Relaxed structures from a DFT study of gaseous W(OMe)4; name: tetramethoxotungsten

They can include metastable forms and fragments. An ion may have rearranged or come apart. Learned potentials proposed many of the starting structures.

The neutral form of W(OMe)4 (4 C, 12 H, 4 O and 1 W atoms, singlet), relaxed in ωB97X-D3(BJ):
21
pbc="F F F"
W -0.218 0.421 0.303
C -2.407 2.07 -1.088
O -1.623 1.582 -0.031
H -2.546 1.283 -1.849
H -1.916 2.941 -1.553
H -3.391 2.38 -0.699
C 2.391 -0.947 -0.649
O 1.429 -0.478 0.257
H 2.808 -1.901 -0.285
H 1.953 -1.106 -1.649
H 3.212 -0.217 -0.74
C -0.805 -2.013 -1.518
O -0.793 -0.673 -1.109
H 0.011 -2.583 -1.041
H -1.765 -2.483 -1.245
H -0.686 -2.067 -2.613
C 0.897 0.743 3.148
O 0.201 1.089 1.98
H 1.784 0.137 2.893
H 1.219 1.66 3.667
H 0.244 0.162 3.821

The cation of W(OMe)4 (4 C, 12 H, 4 O and 1 W atoms, charge +1, doublet), relaxed in ωB97X-D3(BJ):
21
pbc="F F F"
W 0.026 0.003 0.013
C -1.47 2.567 -0.874
O -1.254 1.23 -0.413
H -2.453 2.598 -1.363
H -0.687 2.849 -1.593
H -1.456 3.247 -0.011
C 2.609 -0.184 -1.668
O 1.742 -0.281 -0.533
H 3.642 -0.278 -1.307
H 2.378 -1 -2.368
H 2.474 0.79 -2.16
C -1.054 -2.851 -0.525
O -0.782 -1.459 -0.716
H -0.187 -3.434 -0.869
H -1.25 -3.053 0.538
H -1.94 -3.105 -1.122
C -0.097 0.467 3.06
O 0.402 0.524 1.72
H 0.72 0.758 3.734
H -0.937 1.169 3.162
H -0.426 -0.556 3.295

The anion of W(OMe)4 (4 C, 12 H, 4 O and 1 W atoms, charge -1, doublet), relaxed in ωB97X-D3(BJ):
21
pbc="F F F"
W 0.424 -0.178 -0.212
C -1.941 1.573 -0.902
O -1.369 0.687 0.008
H -1.802 1.259 -1.958
H -1.513 2.594 -0.818
H -3.036 1.661 -0.724
C 3.049 -1.395 0.626
O 2.256 -0.863 -0.388
H 4.116 -1.406 0.317
H 2.972 -0.8 1.559
H 2.766 -2.44 0.875
C -1.601 -1.722 -1.929
O -0.331 -1.292 -1.566
H -1.722 -2.803 -1.716
H -2.387 -1.174 -1.377
H -1.765 -1.573 -3.015
C 0.352 1.598 2.271
O 1.012 0.833 1.314
H 0.408 1.11 3.266
H 0.827 2.596 2.361
H -0.714 1.734 2.01
